Relaxed structures: AlN

In AlN, one Al atom in 27 was replaced by Cr, Pd or Ag. All runs used one cell of 54 atoms, in which the atoms and the lattice relaxed.

AlN (F-43m), relaxed in PBEsol+U (our DFT code):
{"group": "F-43m", "cell": {"a": 4.378}, "sites": [["Al", "4a", 0, 0, 0], ["N", "4d", 0.25, 0.25, 0.75]]}

AlN (F-43m), relaxed in N12 (VASP):
{"group": "F-43m", "cell": {"a": 4.323}, "sites": [["Al", "4a", 0, 0, 0], ["N", "4d", 0.25, 0.25, 0.75]]}

Cr substituting for Al in AlN (F-43m), 1 in 27, spin-polarized, relaxed in r2SCAN (our DFT code):
{"group": "F-43m", "cell": {"a": 13.129}, "sites": [["Al", "16e", 0.1667, 0.1667, 0.6667], ["Al", "16e", 0.1667, 0.1667, 0.3333], ["Al", "24f", 0, 0, 0.3334], ["Al", "48h", 0.0004, 0.1672, 0.8328], ["Cr", "4a", 0, 0, 0], ["N", "4d", 0.25, 0.25, 0.75], ["N", "16e", 0.0833, 0.0833, 0.4167], ["N", "16e", 0.0858, 0.0858, 0.0858], ["N", "24g", 0.0833, 0.25, 0.25], ["N", "48h", 0.0834, 0.0834, 0.7499]]}

Cr substituting for Al in AlN (F-43m), 1 in 27, spin-polarized, relaxed in PBEsol (GPAW):
{"group": "F-43m", "cell": {"a": 13.175}, "sites": [["Al", "16e", 0.1666, 0.1666, 0.3334], ["Al", "16e", 0.1666, 0.1666, 0.6666], ["Al", "24f", 0, 0, 0.3334], ["Al", "48h", 0.0006, 0.167, 0.833], ["Cr", "4a", 0, 0, 0], ["N", "4d", 0.25, 0.25, 0.75], ["N", "16e", 0.0833, 0.0833, 0.4167], ["N", "16e", 0.0848, 0.0848, 0.0848], ["N", "24g", 0.0833, 0.25, 0.25], ["N", "48h", 0.0834, 0.0834, 0.7498]]}

Cr substituting for Al in AlN (F-43m), 1 in 27, spin-polarized, relaxed in N12 (VASP):
{"group": "F-43m", "cell": {"a": 12.986}, "sites": [["Al", "16e", 0.1666, 0.1666, 0.3334], ["Al", "16e", 0.1666, 0.1666, 0.6666], ["Al", "24f", 0, 0, 0.3335], ["Al", "48h", 0.0008, 0.1672, 0.8328], ["Cr", "4a", 0, 0, 0], ["N", "4d", 0.25, 0.25, 0.75], ["N", "16e", 0.0833, 0.0833, 0.4167], ["N", "16e", 0.0853, 0.0853, 0.0853], ["N", "24g", 0.0833, 0.25, 0.25], ["N", "48h", 0.0834, 0.0834, 0.7498]]}

Cr substituting for Al in AlN (F-43m), 1 in 27, spin-polarized, relaxed in r2SCAN+rVV10 (our DFT code):
{"group": "F-43m", "cell": {"a": 13.114}, "sites": [["Al", "16e", 0.1667, 0.1667, 0.6667], ["Al", "16e", 0.1667, 0.1667, 0.3333], ["Al", "24f", 0, 0, 0.3334], ["Al", "48h", 0.0005, 0.1672, 0.8328], ["Cr", "4a", 0, 0, 0], ["N", "4d", 0.25, 0.25, 0.75], ["N", "16e", 0.0833, 0.0833, 0.4167], ["N", "16e", 0.0857, 0.0857, 0.0857], ["N", "24g", 0.0833, 0.25, 0.25], ["N", "48h", 0.0834, 0.0834, 0.7499]]}

Pd substituting for Al in AlN (F-43m), 1 in 27, spin-polarized, relaxed in r2SCAN (our DFT code):
{"group": "F-43m", "cell": {"a": 13.162}, "sites": [["Al", "16e", "1/6", "1/6", "2/3"], ["Al", "16e", 0.1668, 0.1668, 0.3332], ["Al", "24f", 0, 0, 0.3333], ["Al", "48h", 0.0007, 0.1679, 0.8321], ["N", "4d", 0.25, 0.25, 0.75], ["N", "16e", 0.0834, 0.0834, 0.4166], ["N", "16e", 0.0915, 0.0915, 0.0915], ["N", "24g", 0.0834, 0.25, 0.25], ["N", "48h", 0.0835, 0.0835, 0.7498], ["Pd", "4a", 0, 0, 0]]}

Pd substituting for Al in AlN (F-43m), 1 in 27, spin-polarized, relaxed in PBEsol (GPAW):
{"group": "F-43m", "cell": {"a": 13.208}, "sites": [["Al", "16e", 0.1667, 0.1667, 0.6667], ["Al", "16e", 0.1667, 0.1667, 0.3333], ["Al", "24f", 0, 0, 0.3333], ["Al", "48h", 0.0009, 0.1678, 0.8322], ["N", "4d", 0.25, 0.25, 0.75], ["N", "16e", 0.0833, 0.0833, 0.4167], ["N", "16e", 0.0908, 0.0908, 0.0908], ["N", "24g", 0.0834, 0.25, 0.25], ["N", "48h", 0.0835, 0.0835, 0.7497], ["Pd", "4a", 0, 0, 0]]}

Pd substituting for Al in AlN (F-43m), 1 in 27, spin-polarized, relaxed in PBEsol+U (our DFT code):
{"group": "F-43m", "cell": {"a": 13.179}, "sites": [["Al", "16e", 0.1667, 0.1667, 0.6667], ["Al", "16e", 0.1667, 0.1667, 0.3333], ["Al", "24f", 0, 0, 0.3333], ["Al", "48h", 0.0009, 0.1678, 0.8322], ["N", "4d", 0.25, 0.25, 0.75], ["N", "16e", 0.0833, 0.0833, 0.4167], ["N", "16e", 0.0909, 0.0909, 0.0909], ["N", "24g", 0.0833, 0.25, 0.25], ["N", "48h", 0.0835, 0.0835, 0.7497], ["Pd", "4a", 0, 0, 0]]}

Pd substituting for Al in AlN (F-43m), 1 in 27, spin-polarized, relaxed in N12 (VASP):
{"group": "F-43m", "cell": {"a": 13.024}, "sites": [["Al", "16e", 0.1667, 0.1667, 0.6667], ["Al", "16e", 0.1668, 0.1668, 0.3332], ["Al", "24f", 0, 0, 0.3334], ["Al", "48h", 0.0011, 0.168, 0.832], ["N", "4d", 0.25, 0.25, 0.75], ["N", "16e", 0.0834, 0.0834, 0.4166], ["N", "16e", 0.092, 0.092, 0.092], ["N", "24g", 0.0834, 0.25, 0.25], ["N", "48h", 0.0835, 0.0835, 0.7497], ["Pd", "4a", 0, 0, 0]]}

Pd substituting for Al in AlN (F-43m), 1 in 27, spin-polarized, relaxed in r2SCAN+rVV10 (our DFT code):
{"group": "F-43m", "cell": {"a": 13.147}, "sites": [["Al", "16e", 0.1667, 0.1667, 0.6667], ["Al", "16e", 0.1668, 0.1668, 0.3332], ["Al", "24f", 0, 0, 0.3333], ["Al", "48h", 0.0007, 0.1679, 0.8321], ["N", "4d", 0.25, 0.25, 0.75], ["N", "16e", 0.0834, 0.0834, 0.4166], ["N", "16e", 0.0914, 0.0914, 0.0914], ["N", "24g", 0.0834, 0.25, 0.25], ["N", "48h", 0.0835, 0.0835, 0.7498], ["Pd", "4a", 0, 0, 0]]}

Pd substituting for Al in AlN (F-43m), 1 in 27, spin-polarized, relaxed in HSE06 (our DFT code):
{"group": "F-43m", "cell": {"a": 13.147}, "sites": [["Al", "16e", "1/6", "1/6", "2/3"], ["Al", "16e", 0.1668, 0.1668, 0.3332], ["Al", "24f", 0, 0, 0.3333], ["Al", "48h", 0.0007, 0.1679, 0.8321], ["N", "4d", 0.25, 0.25, 0.75], ["N", "16e", 0.0834, 0.0834, 0.4166], ["N", "16e", 0.0909, 0.0909, 0.0909], ["N", "24g", 0.0834, 0.25, 0.25], ["N", "48h", 0.0835, 0.0835, 0.7498], ["Pd", "4a", 0, 0, 0]]}

Ag substituting for Al in AlN (F-43m), 1 in 27, spin-polarized, relaxed in r2SCAN (our DFT code):
{"group": "F-43m", "cell": {"a": 13.175}, "sites": [["Ag", "4a", 0, 0, 0], ["Al", "16e", 0.1667, 0.1667, 0.6667], ["Al", "16e", 0.1668, 0.1668, 0.3332], ["Al", "24f", 0, 0, 0.3333], ["Al", "48h", 0.0007, 0.1681, 0.8319], ["N", "4d", 0.25, 0.25, 0.75], ["N", "16e", 0.0834, 0.0834, 0.4166], ["N", "16e", 0.0941, 0.0941, 0.0941], ["N", "24g", 0.0835, 0.25, 0.25], ["N", "48h", 0.0835, 0.0835, 0.7498]]}

Ag substituting for Al in AlN (F-43m), 1 in 27, spin-polarized, relaxed in PBEsol (GPAW):
{"group": "F-43m", "cell": {"a": 13.221}, "sites": [["Ag", "4a", 0, 0, 0], ["Al", "16e", 0.1667, 0.1667, 0.6667], ["Al", "16e", 0.1668, 0.1668, 0.3332], ["Al", "24f", 0, 0, 0.3333], ["Al", "48h", 0.0009, 0.1679, 0.8321], ["N", "4d", 0.25, 0.25, 0.75], ["N", "16e", 0.0834, 0.0834, 0.4166], ["N", "16e", 0.0933, 0.0933, 0.0933], ["N", "24g", 0.0835, 0.25, 0.25], ["N", "48h", 0.0835, 0.0835, 0.7498]]}

Ag substituting for Al in AlN (F-43m), 1 in 27, spin-polarized, relaxed in PBEsol+U (our DFT code):
{"group": "F-43m", "cell": {"a": 13.192}, "sites": [["Ag", "4a", 0, 0, 0], ["Al", "16e", 0.1667, 0.1667, 0.6667], ["Al", "16e", 0.1668, 0.1668, 0.3332], ["Al", "24f", 0, 0, 0.3333], ["Al", "48h", 0.0009, 0.1679, 0.8321], ["N", "4d", 0.25, 0.25, 0.75], ["N", "16e", 0.0834, 0.0834, 0.4166], ["N", "16e", 0.0935, 0.0935, 0.0935], ["N", "24g", 0.0835, 0.25, 0.25], ["N", "48h", 0.0835, 0.0835, 0.7498]]}

Ag substituting for Al in AlN (F-43m), 1 in 27, spin-polarized, relaxed in N12 (VASP):
{"group": "F-43m", "cell": {"a": 13.038}, "sites": [["Ag", "4a", 0, 0, 0], ["Al", "16e", 0.1667, 0.1667, 0.6667], ["Al", "16e", 0.1668, 0.1668, 0.3332], ["Al", "24f", 0, 0, 0.3333], ["Al", "48h", 0.001, 0.1682, 0.8318], ["N", "4d", 0.25, 0.25, 0.75], ["N", "16e", 0.0834, 0.0834, 0.4166], ["N", "16e", 0.0947, 0.0947, 0.0947], ["N", "24g", 0.0835, 0.25, 0.25], ["N", "48h", 0.0835, 0.0835, 0.7498]]}

Ag substituting for Al in AlN (F-43m), 1 in 27, spin-polarized, relaxed in r2SCAN+rVV10 (our DFT code):
{"group": "F-43m", "cell": {"a": 13.16}, "sites": [["Ag", "4a", 0, 0, 0], ["Al", "16e", 0.1667, 0.1667, 0.6667], ["Al", "16e", 0.1668, 0.1668, 0.3332], ["Al", "24f", 0, 0, 0.3333], ["Al", "48h", 0.0008, 0.1681, 0.8319], ["N", "4d", 0.25, 0.25, 0.75], ["N", "16e", 0.0834, 0.0834, 0.4166], ["N", "16e", 0.0941, 0.0941, 0.0941], ["N", "24g", 0.0835, 0.25, 0.25], ["N", "48h", 0.0835, 0.0835, 0.7498]]}
